Relaxed surfaces of ZnAs2Cl2 (R-3m)

Miller indices refer to the conventional cell with roughly a = 3.6 Å, c = 32.2 Å. A slab's termination, or an adsorbate's site, needn't be the most stable one. Unless it was free, the lattice is the bulk crystal's, which may come from another functional.

A (0001) slab (2 As, 2 Cl and 1 Zn atoms), relaxed in r2SCAN+rVV10 with the first atom held:
5
Lattice="3.5531 0 0 -1.7766 3.0771 0 0 0 21.309" pbc="T T F"
Cl 0 0 11.626
As 0 0 6.944
As 0 2.051 8.316
Zn 0 2.051 12.983
Cl 1.777 1.026 14.341

A (0 1 -1 11) slab (24 As, 24 Cl and 12 Zn atoms), relaxed in r2SCAN+rVV10:
60
Lattice="7.1062 0 0 1.7766 15.5155 0 0 0 26.6135" pbc="T T F"
Cl 4.775 12.929 7.253
Cl 8.372 13.441 7.415
Cl 4.917 1.231 7.604
As 2.407 7.715 7.669
As 4.663 7.734 7.671
Zn 6.698 0.225 8.036
As 1.841 5.378 8.221
As 5.253 5.4 8.202
Zn 6.583 12.712 8.588
Cl 1.643 0.29 8.73
Zn 3.507 13.435 9.15
Cl 7.067 10.627 9.419
Cl 3.519 10.813 9.551
As 7.094 5.76 9.83
As 3.556 5.478 9.96
As 7.088 3.308 10.341
As 3.543 3.072 10.406
Cl 5.506 13.455 10.553
Cl 1.863 13.432 10.777
Zn 5.293 10.969 11.167
Zn 1.805 11.094 11.197
Cl 1.782 8.616 11.629
Cl 5.299 8.565 11.63
As 1.756 3.419 12.065
As 5.326 3.39 12.082
As 1.748 0.98 12.433
As 5.357 0.948 12.475
Cl 7.096 11.226 12.792
Cl 3.597 11.24 12.904
Zn 3.545 8.827 13.335
Zn 7.114 8.779 13.278
Cl 7.063 6.366 13.709
Cl 3.563 6.38 13.821
As 3.525 1.142 14.139
As 7.135 1.11 14.181
As 1.797 14.187 14.548
As 5.334 14.215 14.531
Cl 1.771 8.99 14.985
Cl 5.36 9.04 14.984
Zn 1.748 6.511 15.416
Zn 5.366 6.637 15.447
Cl 1.69 4.173 15.836
Cl 5.153 4.151 16.061
As 7.117 14.533 16.207
As 3.571 14.298 16.273
As 7.104 12.127 16.653
As 3.565 11.846 16.784
Cl 7.14 6.792 17.062
Cl 3.592 6.979 17.195
Zn 7.152 4.171 17.464
Cl 7.24 1.8 17.884
Zn 4.077 4.894 18.026
As 1.712 12.227 18.393
As 5.407 12.205 18.411
Zn 2.185 1.865 18.577
As 1.146 9.891 18.945
As 5.996 9.871 18.942
Cl 3.965 0.859 19.009
Cl 2.287 4.164 19.198
Cl 5.884 4.677 19.36

A (0 1 -1 14) slab (12 As, 12 Cl and 6 Zn atoms), relaxed in r2SCAN+rVV10 with the first 13 atoms held:
30
Lattice="3.5531 0 0 0 17.8784 0 0 0 26.58" pbc="T T F"
As 0 15.698 10.636
Cl 0 5.537 10.71
Cl 1.777 7.977 12.278
Zn 1.777 5.521 12.41
As 1.777 15.693 12.351
Cl 1.777 3.065 12.543
As 1.777 13.227 12.469
Cl 0 5.505 14.111
Zn 0 3.049 14.243
As 0 13.222 14.184
As 0 10.755 14.302
Cl 0 0.594 14.376
Cl 1.777 3.034 15.944
As 0 2.182 7.06
Cl 0 10.877 7.264
As 1.777 2.803 8.59
Zn 1.777 10.284 8.631
As 1.777 0.313 8.828
Cl 1.777 7.929 8.842
Cl 0 10.406 10.45
As 0 0.288 10.573
Zn 0 8.007 10.596
As 1.777 10.778 16.046
Zn 1.777 0.56 16.057
Cl 1.777 16.033 16.178
As 1.777 8.292 16.326
Cl 0 0.616 17.807
As 0 8.923 17.85
Zn 0 16.136 17.997
Cl 1.777 15.531 19.359

A (0 1 -1 14) slab (12 As, 12 Cl and 6 Zn atoms), relaxed in r2SCAN+rVV10 with the first 13 atoms held:
30
Lattice="3.5531 0 0 0 17.8784 0 0 0 26.58" pbc="T T F"
As 0 15.698 10.636
Cl 0 5.537 10.71
Cl 1.777 7.977 12.278
Zn 1.777 5.521 12.41
As 1.777 15.693 12.351
Cl 1.777 3.065 12.543
As 1.777 13.227 12.469
Cl 0 5.505 14.111
Zn 0 3.049 14.243
As 0 13.222 14.184
As 0 10.755 14.302
Cl 0 0.594 14.376
Cl 1.777 3.034 15.944
As 0 2.122 7.046
Cl 0 10.886 7.273
As 1.777 2.798 8.557
Zn 1.777 10.293 8.641
As 1.777 0.316 8.828
Cl 1.777 7.935 8.845
Cl 0 10.409 10.458
As 0 0.287 10.583
Zn 0 8.007 10.596
Zn 1.777 0.561 16.058
As 1.777 10.787 16.056
Cl 1.777 16.031 16.175
As 1.777 8.312 16.389
Cl 0 0.614 17.805
As 0 9.016 17.886
Zn 0 16.131 17.992
Cl 1.777 15.528 19.355

A (11-26) slab (14 As, 14 Cl and 7 Zn atoms), relaxed in r2SCAN+rVV10:
35
Lattice="6.1542 0 0 2.0514 11.2276 0 0 0 24.91" pbc="T T F"
Cl 6.374 9.204 6.904
As 3.923 3.079 7.283
Cl 1.795 0.141 7.676
Zn 2.031 10.107 7.812
As 4.858 5.227 7.92
Cl 3.161 8.236 8.682
As 5.946 3.226 8.769
As 2.633 4.461 8.823
Zn 5.117 9.678 8.941
Cl 7.074 10.949 9.702
Cl 6.21 7.759 10.311
As 3.039 2.748 10.58
Zn 2.046 9.002 10.853
As 5.162 3.806 11.04
Cl 4.075 10.253 11.191
Cl 3.104 7.11 11.971
As 6.266 1.991 12.293
Zn 5.128 8.417 12.455
As 1.939 3.614 12.617
Cl 7.153 9.723 12.939
Cl 6.182 6.58 13.719
As 3.043 1.8 13.87
Zn 2.057 7.831 14.057
As 5.167 2.858 14.33
Cl 4.046 9.074 14.599
Cl 3.183 5.884 15.208
Zn 5.14 7.155 15.969
As 5.573 1.144 16.087
As 2.26 2.379 16.141
Cl 7.096 8.597 16.228
As 3.347 0.378 16.99
Zn 2.071 6.726 17.098
Cl 6.41 5.464 17.234
As 4.282 2.527 17.627
Cl 3.883 7.629 18.006
